Relaxed structures from a DFT study of O2 adsorbed on bare NiSi(010), in the setting Pnma, whose b is the shortest axis

They can include metastable forms and reference structures, such as a clean host or a free molecule. Learned potentials proposed many of the starting structures, and made any amorphous part.

A slab (40 Ni, 2 O and 40 Si atoms), relaxed in r2SCAN+rVV10 with the first 32 atoms held:
82
Lattice="10.1792 0 0 0 11.0949 0 0 0 24" pbc="T T F"
Si 4.181 0.468 5
Si 9.271 0.468 5
Si 1.636 2.305 5
Si 6.726 2.305 5
Ni 5.048 3.819 5
Ni 10.138 3.819 5
Ni 2.503 4.502 5
Ni 7.593 4.502 5
Si 4.181 6.016 5
Si 9.271 6.016 5
Si 1.636 7.853 5
Si 6.726 7.853 5
Ni 5.048 9.367 5
Ni 10.138 9.367 5
Ni 2.503 10.049 5
Ni 7.593 10.049 5
Ni 2.586 1.046 6.674
Ni 7.676 1.046 6.674
Ni 0.041 1.728 6.674
Ni 5.131 1.728 6.674
Si 3.453 3.242 6.674
Si 8.543 3.242 6.674
Si 0.908 5.079 6.674
Si 5.998 5.079 6.674
Ni 2.586 6.593 6.674
Ni 7.676 6.593 6.674
Ni 0.041 7.276 6.674
Ni 5.131 7.276 6.674
Si 3.453 8.79 6.674
Si 8.543 8.79 6.674
Si 0.908 10.627 6.674
Si 5.998 10.627 6.674
Ni 5.038 3.766 8.347
Ni 10.128 3.77 8.335
Ni 7.568 4.453 8.338
Si 4.191 5.943 8.29
Si 9.261 5.925 8.251
Si 1.65 7.941 8.264
Si 6.702 7.925 8.269
Ni 10.119 9.41 8.342
Si 4.173 0.522 8.394
Si 9.246 0.503 8.36
Si 6.727 2.245 8.407
Si 1.643 2.261 8.378
Ni 2.49 4.449 8.38
Ni 5.034 9.415 8.358
Ni 2.499 10.097 8.36
Ni 7.575 10.097 8.358
Ni 2.584 6.598 9.834
Ni 7.663 6.599 9.804
Ni 0.041 7.267 9.775
Si 0.862 5.149 9.946
Ni 5.141 7.25 9.895
Si 8.519 8.737 9.94
Ni 0.026 1.706 10.044
Si 5.976 5.101 9.97
Si 3.463 8.743 9.982
Ni 5.122 1.704 10.145
Si 3.462 3.234 10.105
Si 8.576 3.292 10.084
Si 0.91 10.59 10.076
Si 6.057 10.624 10.099
Ni 2.544 1.075 10.156
Ni 7.698 1.108 10.209
Ni 2.416 4.626 11.487
Ni 7.565 4.725 11.524
Ni 10.088 9.117 11.499
Ni 5.078 9.194 11.524
Si 4.166 0.182 11.599
Si 6.728 2.605 11.648
Ni 4.978 3.975 11.588
Ni 10.03 4.126 11.579
Si 4.16 6.107 11.611
Si 9.263 6.32 11.642
Si 1.699 7.718 11.614
Si 6.874 7.747 11.64
Ni 2.444 9.881 11.556
Ni 7.621 9.926 11.567
Si 9.389 0.272 11.716
Si 1.452 2.526 11.669
O 10.16 0.779 13.136
O 0.849 1.991 13.162

A slab (40 Ni, 2 O and 40 Si atoms), relaxed in r2SCAN+rVV10 with the first 32 atoms held:
82
Lattice="10.1792 0 0 0 11.0949 0 0 0 24" pbc="T T F"
Si 4.181 0.468 5
Si 9.271 0.468 5
Si 1.636 2.305 5
Si 6.726 2.305 5
Ni 5.048 3.819 5
Ni 10.138 3.819 5
Ni 2.503 4.502 5
Ni 7.593 4.502 5
Si 4.181 6.016 5
Si 9.271 6.016 5
Si 1.636 7.853 5
Si 6.726 7.853 5
Ni 5.048 9.367 5
Ni 10.138 9.367 5
Ni 2.503 10.049 5
Ni 7.593 10.049 5
Ni 2.586 1.046 6.674
Ni 7.676 1.046 6.674
Ni 0.041 1.728 6.674
Ni 5.131 1.728 6.674
Si 3.453 3.242 6.674
Si 8.543 3.242 6.674
Si 0.908 5.079 6.674
Si 5.998 5.079 6.674
Ni 2.586 6.593 6.674
Ni 7.676 6.593 6.674
Ni 0.041 7.276 6.674
Ni 5.131 7.276 6.674
Si 3.453 8.79 6.674
Si 8.543 8.79 6.674
Si 0.908 10.627 6.674
Si 5.998 10.627 6.674
Si 4.186 0.423 8.313
Si 9.26 0.406 8.277
Si 6.7 2.35 8.291
Si 1.647 2.364 8.295
Ni 5.033 3.844 8.346
Ni 5.037 9.33 8.34
Ni 10.128 9.339 8.337
Ni 7.569 10.017 8.332
Ni 10.125 3.854 8.358
Ni 2.499 4.53 8.353
Ni 7.577 4.535 8.351
Si 4.18 6.04 8.366
Si 9.251 6.035 8.351
Si 1.642 7.837 8.356
Si 6.726 7.812 8.381
Ni 2.495 10.018 8.377
Ni 0.036 1.722 9.848
Ni 7.657 1.046 9.864
Ni 2.588 1.053 9.913
Ni 5.137 1.698 9.955
Si 3.47 3.209 10.003
Si 8.512 3.194 9.954
Ni 0.031 7.269 10.011
Si 8.551 8.806 10.048
Si 5.978 10.633 9.985
Si 0.881 10.69 9.965
Si 0.91 5.095 10.065
Si 6.038 5.078 10.06
Ni 2.574 6.618 10.075
Ni 5.133 7.253 10.081
Si 3.459 8.764 10.083
Ni 7.693 6.632 10.15
Ni 5.075 3.711 11.533
Ni 10.084 3.683 11.471
Ni 2.455 4.401 11.547
Ni 10.045 9.568 11.529
Ni 2.42 10.097 11.505
Ni 7.565 10.184 11.523
Si 4.166 0.462 11.616
Si 9.259 0.639 11.636
Si 1.653 2.267 11.602
Si 6.846 2.261 11.646
Ni 7.603 4.42 11.552
Si 4.19 5.795 11.593
Si 6.736 8.066 11.647
Ni 4.993 9.448 11.58
Si 9.35 5.87 11.709
Si 1.476 7.985 11.677
O 9.895 6.669 13.105
O 1.166 7.031 13.06

A slab (40 Ni, 2 O and 40 Si atoms), relaxed in r2SCAN+rVV10 with the first 32 atoms held:
82
Lattice="10.1792 0 0 0 11.0949 0 0 0 24" pbc="T T F"
Si 4.181 0.468 5
Si 9.271 0.468 5
Si 1.636 2.305 5
Si 6.726 2.305 5
Ni 5.048 3.819 5
Ni 10.138 3.819 5
Ni 2.503 4.502 5
Ni 7.593 4.502 5
Si 4.181 6.016 5
Si 9.271 6.016 5
Si 1.636 7.853 5
Si 6.726 7.853 5
Ni 5.048 9.367 5
Ni 10.138 9.367 5
Ni 2.503 10.049 5
Ni 7.593 10.049 5
Ni 2.586 1.046 6.674
Ni 7.676 1.046 6.674
Ni 0.041 1.728 6.674
Ni 5.131 1.728 6.674
Si 3.453 3.242 6.674
Si 8.543 3.242 6.674
Si 0.908 5.079 6.674
Si 5.998 5.079 6.674
Ni 2.586 6.593 6.674
Ni 7.676 6.593 6.674
Ni 0.041 7.276 6.674
Ni 5.131 7.276 6.674
Si 3.453 8.79 6.674
Si 8.543 8.79 6.674
Si 0.908 10.627 6.674
Si 5.998 10.627 6.674
Si 4.152 5.906 8.234
Si 9.297 5.914 8.24
Si 6.721 7.981 8.222
Si 6.68 2.309 8.308
Ni 7.57 4.468 8.311
Si 1.637 7.955 8.261
Ni 7.594 10.114 8.34
Si 4.185 0.536 8.431
Si 9.313 0.527 8.395
Si 1.614 2.211 8.421
Ni 5.006 3.761 8.369
Ni 10.13 3.755 8.369
Ni 2.474 4.419 8.372
Ni 10.11 9.43 8.371
Ni 5.038 9.45 8.391
Ni 2.486 10.114 8.376
Ni 7.682 6.599 9.683
Ni 5.127 7.254 9.72
Ni 2.584 6.601 9.801
Ni 0.037 7.275 9.791
Ni 7.668 1.138 9.909
Si 5.986 5.136 9.921
Si 3.43 8.727 9.948
Si 0.887 5.137 9.965
Si 8.464 8.703 9.956
Si 3.505 3.228 10.134
Si 8.529 3.336 10.072
Ni 2.542 1.05 10.204
Ni 5.161 1.653 10.245
Si 6.257 10.507 10.23
Si 0.856 10.582 10.154
Ni 10.13 1.655 10.294
Si 4.204 0.041 11.526
Ni 2.506 4.729 11.511
Ni 7.549 4.865 11.522
Ni 5.075 9.032 11.483
Si 1.592 2.629 11.62
Ni 5.055 4.007 11.575
Ni 10.053 4.036 11.565
Si 4.292 6.192 11.59
Si 6.689 7.29 11.647
Si 1.652 7.636 11.618
Ni 10.049 9.055 11.562
Ni 2.424 9.817 11.564
Si 6.808 2.597 11.706
Si 9.398 6.242 11.674
Ni 7.545 9.4 11.841
Si 8.711 0.715 11.898
O 9.028 10.395 12.64
O 7.708 1.68 12.806

A slab (40 Ni, 2 O and 40 Si atoms), relaxed in rev-vdW-DF2 with the first 32 atoms held:
82
Lattice="10.2708 0 0 0 11.1947 0 0 0 24.216" pbc="T T F"
Si 4.219 0.472 5.045
Si 9.354 0.472 5.045
Si 1.651 2.326 5.045
Si 6.787 2.326 5.045
Ni 5.093 3.853 5.045
Ni 10.229 3.853 5.045
Ni 2.526 4.543 5.045
Ni 7.661 4.543 5.045
Si 4.219 6.07 5.045
Si 9.354 6.07 5.045
Si 1.651 7.924 5.045
Si 6.787 7.924 5.045
Ni 5.093 9.451 5.045
Ni 10.229 9.451 5.045
Ni 2.526 10.139 5.045
Ni 7.661 10.139 5.045
Ni 2.609 1.055 6.734
Ni 7.745 1.055 6.734
Ni 0.041 1.744 6.734
Ni 5.177 1.744 6.734
Si 3.484 3.271 6.734
Si 8.62 3.271 6.734
Si 0.916 5.125 6.734
Si 6.052 5.125 6.734
Ni 2.609 6.652 6.734
Ni 7.745 6.652 6.734
Ni 0.041 7.341 6.734
Ni 5.177 7.341 6.734
Si 3.484 8.869 6.734
Si 8.62 8.869 6.734
Si 0.916 10.723 6.734
Si 6.052 10.723 6.734
Si 9.332 5.989 8.328
Si 6.742 7.985 8.347
Si 9.298 0.469 8.388
Ni 5.077 3.81 8.426
Ni 10.229 3.812 8.395
Ni 2.506 4.5 8.434
Ni 7.646 4.484 8.432
Si 4.211 6.011 8.368
Si 1.657 7.986 8.351
Ni 5.068 9.509 8.431
Ni 10.208 9.475 8.395
Ni 2.516 10.184 8.434
Ni 7.624 10.175 8.434
Si 4.18 0.544 8.478
Si 1.68 2.288 8.454
Si 6.778 2.276 8.487
Ni 7.729 6.66 9.902
Ni 0.043 7.323 9.873
Ni 0.032 1.692 9.988
Si 0.857 5.188 10.036
Ni 2.603 6.651 9.958
Ni 5.174 7.317 9.989
Si 8.607 8.812 10.022
Si 6.042 5.149 10.053
Si 3.49 8.83 10.066
Si 0.918 10.655 10.135
Ni 5.144 1.735 10.23
Si 3.463 3.305 10.191
Si 8.768 3.353 10.213
Si 6.096 10.74 10.173
Ni 2.532 1.133 10.341
Ni 7.775 1.121 10.29
Ni 2.44 4.735 11.646
Ni 7.664 4.744 11.61
Ni 10.19 9.191 11.599
Ni 5.104 9.321 11.622
Ni 2.472 10 11.649
Si 4.202 0.236 11.745
Si 6.795 2.623 11.711
Ni 5.032 4.006 11.665
Si 4.205 6.166 11.74
Si 6.884 7.837 11.724
Ni 7.661 10.005 11.656
Si 9.425 0.213 11.785
Ni 10.183 4.266 11.82
Si 9.314 6.413 11.765
Si 1.758 7.816 11.776
Si 1.17 2.008 12
O 1.459 3.437 12.758
O 0.093 1.088 12.899

A slab (40 Ni, 2 O and 40 Si atoms), relaxed in vdW-DF2 with the first 32 atoms held:
82
Lattice="10.5823 0 0 0 11.5342 0 0 0 24.9504" pbc="T T F"
Si 4.347 0.486 5.198
Si 9.638 0.486 5.198
Si 1.701 2.396 5.198
Si 6.992 2.396 5.198
Ni 5.248 3.97 5.198
Ni 10.54 3.97 5.198
Ni 2.602 4.68 5.198
Ni 7.894 4.68 5.198
Si 4.347 6.254 5.198
Si 9.638 6.254 5.198
Si 1.701 8.164 5.198
Si 6.992 8.164 5.198
Ni 5.248 9.738 5.198
Ni 10.54 9.738 5.198
Ni 2.602 10.447 5.198
Ni 7.894 10.447 5.198
Ni 2.688 1.087 6.938
Ni 7.98 1.087 6.938
Ni 0.043 1.796 6.938
Ni 5.334 1.796 6.938
Si 3.59 3.37 6.938
Si 8.881 3.37 6.938
Si 0.944 5.28 6.938
Si 6.236 5.28 6.938
Ni 2.688 6.854 6.938
Ni 7.98 6.854 6.938
Ni 0.043 7.564 6.938
Ni 5.334 7.564 6.938
Si 3.59 9.138 6.938
Si 8.881 9.138 6.938
Si 0.944 11.048 6.938
Si 6.236 11.048 6.938
Si 9.645 0.432 8.616
Si 1.648 2.415 8.646
Si 6.887 2.455 8.592
Si 9.583 6.227 8.637
Si 6.954 8.171 8.645
Ni 2.604 10.402 8.641
Ni 7.894 10.41 8.609
Si 4.371 0.448 8.673
Ni 10.549 4.02 8.655
Ni 5.235 4.051 8.69
Ni 2.607 4.634 8.69
Ni 7.878 4.642 8.684
Si 4.259 6.272 8.668
Si 1.682 8.172 8.681
Ni 10.529 9.747 8.697
Ni 5.25 9.778 8.69
Ni 7.969 1.139 10.127
Ni 2.696 1.074 10.252
Ni 0.049 1.704 10.251
Si 3.66 3.216 10.348
Si 8.942 3.277 10.341
Ni 5.3 7.59 10.299
Si 8.803 9.025 10.299
Si 0.99 5.319 10.428
Si 6.207 5.411 10.425
Ni 7.984 6.874 10.361
Ni 10.571 7.515 10.363
Si 3.571 9.143 10.421
Si 0.929 11.094 10.39
Ni 2.644 6.942 10.492
Si 6.492 10.945 10.494
Ni 5.337 1.54 10.634
Ni 7.845 4.582 11.809
Ni 5.278 3.931 11.88
Ni 0.009 3.983 11.945
Ni 2.694 4.607 11.857
Ni 10.241 9.879 11.878
Si 9.589 6.024 11.972
Ni 4.992 10.092 12
Ni 2.436 10.413 11.959
Si 7.094 2.401 12.066
Si 4.431 6.162 12.128
Si 1.456 8.347 12.069
Ni 7.5 9.513 12.108
Si 8.592 0.044 12.19
Si 3.941 0.663 12.378
Si 2.206 2.404 12.418
O 0.591 2.191 12.61
Si 5.76 8.111 12.834
O 7.881 1.286 13.113

A slab (40 Ni, 2 O and 40 Si atoms), relaxed in RPBE with the first 32 atoms held:
82
Lattice="10.3644 0 0 0 11.2968 0 0 0 24.4368" pbc="T T F"
Si 4.257 0.476 5.091
Si 9.44 0.476 5.091
Si 1.666 2.347 5.091
Si 6.848 2.347 5.091
Ni 5.14 3.889 5.091
Ni 10.322 3.889 5.091
Ni 2.549 4.584 5.091
Ni 7.731 4.584 5.091
Si 4.257 6.125 5.091
Si 9.44 6.125 5.091
Si 1.666 7.996 5.091
Si 6.848 7.996 5.091
Ni 5.14 9.537 5.091
Ni 10.322 9.537 5.091
Ni 2.549 10.232 5.091
Ni 7.731 10.232 5.091
Ni 2.633 1.065 6.795
Ni 7.816 1.065 6.795
Ni 0.042 1.759 6.795
Ni 5.224 1.759 6.795
Si 3.516 3.301 6.795
Si 8.699 3.301 6.795
Si 0.924 5.171 6.795
Si 6.107 5.171 6.795
Ni 2.633 6.713 6.795
Ni 7.816 6.713 6.795
Ni 0.042 7.408 6.795
Ni 5.224 7.408 6.795
Si 3.516 8.95 6.795
Si 8.699 8.95 6.795
Si 0.924 10.82 6.795
Si 6.107 10.82 6.795
Si 4.249 5.918 8.313
Si 9.436 5.926 8.313
Si 1.653 8.201 8.312
Si 6.847 8.201 8.316
Ni 5.107 3.769 8.545
Ni 10.307 3.784 8.51
Ni 2.502 4.456 8.511
Ni 7.694 4.463 8.516
Ni 5.104 9.666 8.523
Ni 10.278 9.672 8.53
Ni 2.522 10.336 8.521
Ni 7.721 10.349 8.509
Si 4.235 0.59 8.573
Si 9.438 0.602 8.595
Si 1.645 2.235 8.576
Si 6.827 2.237 8.571
Ni 2.62 6.735 9.719
Ni 7.808 6.739 9.732
Ni 0.034 7.377 9.729
Ni 5.213 7.389 9.726
Si 0.904 5.249 10.083
Si 6.071 5.27 10.062
Si 3.473 8.852 10.064
Si 8.675 8.87 10.082
Ni 2.587 1.096 10.381
Ni 7.803 1.127 10.401
Ni 0.04 1.715 10.443
Ni 5.165 1.706 10.436
Si 3.465 3.36 10.389
Si 8.789 3.369 10.356
Si 6.209 10.736 10.364
Si 0.882 10.771 10.414
Si 6.796 2.848 11.717
Ni 2.511 5.114 11.719
Ni 7.709 5.053 11.669
Ni 10.287 9.019 11.709
Ni 5.112 9.053 11.676
Si 4.19 11.251 11.706
Ni 5.049 4.274 11.768
Ni 10.271 4.293 11.813
Si 4.373 6.556 11.752
Si 9.557 6.552 11.765
Si 1.766 7.548 11.755
Si 6.962 7.547 11.769
Ni 2.452 9.824 11.786
Ni 7.669 9.792 11.825
Si 9.335 0.115 12.052
Si 1.611 2.738 12.092
O 2.127 2.258 13.487
O 9.291 0.467 13.576

A slab (40 Ni, 2 O and 40 Si atoms), relaxed in rev-vdW-DF2 with the first 32 atoms held:
82
Lattice="10.2708 0 0 0 11.1947 0 0 0 24.216" pbc="T T F"
Si 4.219 0.472 5.045
Si 9.354 0.472 5.045
Si 1.651 2.326 5.045
Si 6.787 2.326 5.045
Ni 5.093 3.853 5.045
Ni 10.229 3.853 5.045
Ni 2.526 4.543 5.045
Ni 7.661 4.543 5.045
Si 4.219 6.07 5.045
Si 9.354 6.07 5.045
Si 1.651 7.924 5.045
Si 6.787 7.924 5.045
Ni 5.093 9.451 5.045
Ni 10.229 9.451 5.045
Ni 2.526 10.139 5.045
Ni 7.661 10.139 5.045
Ni 2.609 1.055 6.734
Ni 7.745 1.055 6.734
Ni 0.041 1.744 6.734
Ni 5.177 1.744 6.734
Si 3.484 3.271 6.734
Si 8.62 3.271 6.734
Si 0.916 5.125 6.734
Si 6.052 5.125 6.734
Ni 2.609 6.652 6.734
Ni 7.745 6.652 6.734
Ni 0.041 7.341 6.734
Ni 5.177 7.341 6.734
Si 3.484 8.869 6.734
Si 8.62 8.869 6.734
Si 0.916 10.723 6.734
Si 6.052 10.723 6.734
Si 4.151 0.454 8.388
Si 9.286 0.455 8.388
Si 1.698 2.328 8.434
Si 6.833 2.328 8.434
Ni 5.089 3.848 8.373
Ni 10.224 3.848 8.373
Ni 2.509 4.532 8.414
Ni 7.644 4.532 8.414
Si 4.217 6.053 8.401
Si 9.352 6.053 8.402
Si 1.598 7.928 8.398
Si 6.733 7.928 8.398
Ni 5.082 9.47 8.446
Ni 10.217 9.47 8.446
Ni 2.506 10.13 8.43
Ni 7.642 10.129 8.43
Ni 0.036 1.751 9.918
Ni 5.172 1.751 9.918
Ni 2.572 6.622 9.992
Ni 7.707 6.622 9.992
Si 3.527 3.318 10.104
Si 8.663 3.318 10.104
Si 0.868 5.123 10.079
Si 6.003 5.123 10.079
Ni 0.036 7.272 10.126
Ni 5.171 7.272 10.126
Si 3.506 8.807 10.081
Si 8.641 8.807 10.081
Si 0.99 10.781 10.116
Si 6.125 10.781 10.116
Ni 2.631 1.181 10.303
Ni 7.767 1.181 10.303
Ni 0 9.411 11.558
Ni 5.135 9.41 11.558
Ni 2.597 10.134 11.615
Ni 7.732 10.134 11.615
Ni 4.936 4.065 11.705
Ni 10.071 4.066 11.705
Ni 2.369 4.453 11.652
Ni 7.505 4.453 11.652
Si 4.383 0.405 11.771
Si 9.518 0.405 11.771
Si 1.791 7.968 11.751
Si 6.926 7.968 11.751
Si 1.296 2.318 11.855
Si 6.432 2.318 11.855
Si 3.96 6.169 11.853
Si 9.095 6.169 11.854
O 0.199 1.397 12.802
O 5.334 1.397 12.802

A slab (40 Ni, 2 O and 40 Si atoms), relaxed in vdW-DF2 with the first 32 atoms held:
82
Lattice="10.5823 0 0 0 11.5342 0 0 0 24.9504" pbc="T T F"
Si 4.347 0.486 5.198
Si 9.638 0.486 5.198
Si 1.701 2.396 5.198
Si 6.992 2.396 5.198
Ni 5.248 3.97 5.198
Ni 10.54 3.97 5.198
Ni 2.602 4.68 5.198
Ni 7.894 4.68 5.198
Si 4.347 6.254 5.198
Si 9.638 6.254 5.198
Si 1.701 8.164 5.198
Si 6.992 8.164 5.198
Ni 5.248 9.738 5.198
Ni 10.54 9.738 5.198
Ni 2.602 10.447 5.198
Ni 7.894 10.447 5.198
Ni 2.688 1.087 6.938
Ni 7.98 1.087 6.938
Ni 0.043 1.796 6.938
Ni 5.334 1.796 6.938
Si 3.59 3.37 6.938
Si 8.881 3.37 6.938
Si 0.944 5.28 6.938
Si 6.236 5.28 6.938
Ni 2.688 6.854 6.938
Ni 7.98 6.854 6.938
Ni 0.043 7.564 6.938
Ni 5.334 7.564 6.938
Si 3.59 9.138 6.938
Si 8.881 9.138 6.938
Si 0.944 11.048 6.938
Si 6.236 11.048 6.938
Si 4.249 0.411 8.541
Si 9.54 0.411 8.541
Ni 5.258 4.005 8.611
Ni 10.549 4.006 8.611
Si 1.61 8.174 8.643
Si 6.901 8.174 8.643
Si 1.741 2.426 8.666
Si 7.032 2.426 8.666
Ni 2.617 4.633 8.715
Ni 7.908 4.633 8.715
Si 4.353 6.238 8.654
Si 9.644 6.238 8.654
Ni 5.242 9.8 8.705
Ni 10.532 9.801 8.706
Ni 2.582 10.358 8.687
Ni 7.873 10.358 8.688
Ni 5.265 1.748 10.063
Ni 10.556 1.748 10.063
Ni 2.697 6.862 10.228
Ni 7.988 6.862 10.228
Si 0.921 5.368 10.325
Si 6.213 5.368 10.325
Ni 0.085 7.514 10.394
Ni 5.376 7.514 10.394
Si 3.638 9.02 10.431
Si 8.929 9.02 10.431
Si 1.044 11.256 10.419
Si 6.335 11.256 10.419
Si 3.891 3.523 10.531
Si 9.182 3.523 10.531
Ni 2.546 1.558 10.806
Ni 7.837 1.558 10.806
Ni 0.006 9.825 11.814
Ni 5.297 9.825 11.814
Ni 2.657 10.485 11.84
Ni 7.948 10.485 11.84
Ni 2.302 4.403 11.915
Ni 7.593 4.402 11.915
Si 4.36 0.499 12.056
Si 9.651 0.499 12.056
Si 1.783 8.281 12.051
Si 7.075 8.28 12.052
Si 0.761 2.693 12.151
Si 6.052 2.692 12.151
Ni 4.931 4.862 12.152
Ni 10.223 4.862 12.152
Si 3.14 6.35 12.767
Si 8.431 6.35 12.767
O 5.213 1.57 13.101
O 10.504 1.57 13.101

A slab (40 Ni, 2 O and 40 Si atoms), relaxed in RPBE with the first 32 atoms held:
82
Lattice="10.3644 0 0 0 11.2968 0 0 0 24.4368" pbc="T T F"
Si 4.257 0.476 5.091
Si 9.44 0.476 5.091
Si 1.666 2.347 5.091
Si 6.848 2.347 5.091
Ni 5.14 3.889 5.091
Ni 10.322 3.889 5.091
Ni 2.549 4.584 5.091
Ni 7.731 4.584 5.091
Si 4.257 6.125 5.091
Si 9.44 6.125 5.091
Si 1.666 7.996 5.091
Si 6.848 7.996 5.091
Ni 5.14 9.537 5.091
Ni 10.322 9.537 5.091
Ni 2.549 10.232 5.091
Ni 7.731 10.232 5.091
Ni 2.633 1.065 6.795
Ni 7.816 1.065 6.795
Ni 0.042 1.759 6.795
Ni 5.224 1.759 6.795
Si 3.516 3.301 6.795
Si 8.699 3.301 6.795
Si 0.924 5.171 6.795
Si 6.107 5.171 6.795
Ni 2.633 6.713 6.795
Ni 7.816 6.713 6.795
Ni 0.042 7.408 6.795
Ni 5.224 7.408 6.795
Si 3.516 8.95 6.795
Si 8.699 8.95 6.795
Si 0.924 10.82 6.795
Si 6.107 10.82 6.795
Ni 5.138 3.877 8.449
Ni 10.32 3.877 8.449
Si 4.2 0.457 8.459
Si 9.382 0.457 8.46
Si 1.731 2.351 8.515
Si 6.913 2.351 8.514
Ni 2.535 4.572 8.487
Ni 7.718 4.572 8.487
Si 4.277 6.097 8.472
Si 9.459 6.097 8.473
Si 1.621 8.015 8.463
Si 6.803 8.015 8.463
Ni 5.13 9.559 8.527
Ni 10.312 9.559 8.527
Ni 2.532 10.228 8.51
Ni 7.714 10.228 8.51
Ni 0.037 1.772 10.005
Ni 5.22 1.772 10.005
Ni 2.599 6.676 10.044
Ni 7.781 6.676 10.044
Si 3.559 3.359 10.207
Si 8.742 3.359 10.207
Si 0.867 5.167 10.166
Si 6.049 5.167 10.166
Ni 0.046 7.334 10.221
Ni 5.228 7.334 10.221
Si 3.544 8.881 10.17
Si 8.726 8.881 10.17
Si 1.001 10.884 10.217
Si 6.184 10.884 10.217
Ni 2.657 1.204 10.412
Ni 7.839 1.204 10.412
Ni 0.017 9.483 11.669
Ni 5.199 9.483 11.669
Ni 2.639 10.226 11.717
Ni 7.822 10.226 11.717
Ni 4.964 4.146 11.832
Ni 10.146 4.146 11.832
Ni 2.376 4.501 11.762
Ni 7.558 4.501 11.762
Si 1.851 8.029 11.839
Si 7.033 8.028 11.839
Si 4.447 0.412 11.867
Si 9.63 0.412 11.867
Si 1.268 2.348 11.96
Si 6.45 2.348 11.96
Si 3.952 6.275 11.963
Si 9.134 6.276 11.963
O 0.207 1.395 12.94
O 5.389 1.395 12.94

A slab (40 Ni and 40 Si atoms), relaxed in vdW-DF2 with the first 32 atoms held:
80
Lattice="10.5823 0 0 0 11.5342 0 0 0 24.9504" pbc="T T F"
Si 4.347 0.486 5.198
Si 9.638 0.486 5.198
Si 1.701 2.396 5.198
Si 6.992 2.396 5.198
Ni 5.248 3.97 5.198
Ni 10.54 3.97 5.198
Ni 2.602 4.68 5.198
Ni 7.894 4.68 5.198
Si 4.347 6.254 5.198
Si 9.638 6.254 5.198
Si 1.701 8.164 5.198
Si 6.992 8.164 5.198
Ni 5.248 9.738 5.198
Ni 10.54 9.738 5.198
Ni 2.602 10.447 5.198
Ni 7.894 10.447 5.198
Ni 2.688 1.087 6.938
Ni 7.98 1.087 6.938
Ni 0.043 1.796 6.938
Ni 5.334 1.796 6.938
Si 3.59 3.37 6.938
Si 8.881 3.37 6.938
Si 0.944 5.28 6.938
Si 6.236 5.28 6.938
Ni 2.688 6.854 6.938
Ni 7.98 6.854 6.938
Ni 0.043 7.564 6.938
Ni 5.334 7.564 6.938
Si 3.59 9.138 6.938
Si 8.881 9.138 6.938
Si 0.944 11.048 6.938
Si 6.236 11.048 6.938
Si 9.657 0.435 8.629
Si 1.636 2.451 8.593
Si 6.89 2.452 8.598
Si 9.566 6.248 8.644
Ni 7.898 10.41 8.618
Si 4.385 0.442 8.674
Ni 5.234 4.047 8.692
Ni 10.543 4.051 8.67
Ni 2.61 4.643 8.685
Ni 7.884 4.637 8.684
Si 4.267 6.257 8.65
Si 1.688 8.184 8.674
Si 6.975 8.172 8.653
Ni 10.531 9.74 8.667
Ni 5.26 9.768 8.684
Ni 2.609 10.4 8.67
Ni 7.971 1.123 10.112
Ni 2.659 1.079 10.156
Ni 0.106 1.744 10.295
Ni 5.317 7.554 10.261
Si 8.813 9.063 10.34
Si 3.67 3.221 10.392
Si 8.947 3.235 10.371
Si 1.016 5.374 10.415
Si 6.253 5.383 10.445
Ni 7.988 6.894 10.399
Ni 10.566 7.541 10.367
Si 0.88 11.1 10.378
Ni 2.664 7 10.493
Si 3.669 9.188 10.479
Si 6.444 10.96 10.473
Ni 5.308 1.532 10.645
Ni 0.046 3.923 11.837
Ni 2.68 4.647 11.842
Ni 5.296 3.921 11.878
Ni 7.893 4.548 11.851
Ni 10.225 9.935 11.913
Ni 2.426 10.444 11.937
Si 9.625 6.015 11.973
Si 7.133 2.333 12.055
Si 1.827 2.439 12.056
Si 4.426 6.17 12.102
Si 1.443 8.386 12.058
Ni 7.45 9.575 12.111
Ni 4.976 10.278 12.105
Si 8.497 0.076 12.308
Si 3.767 0.819 12.35
Si 5.677 8.191 12.78
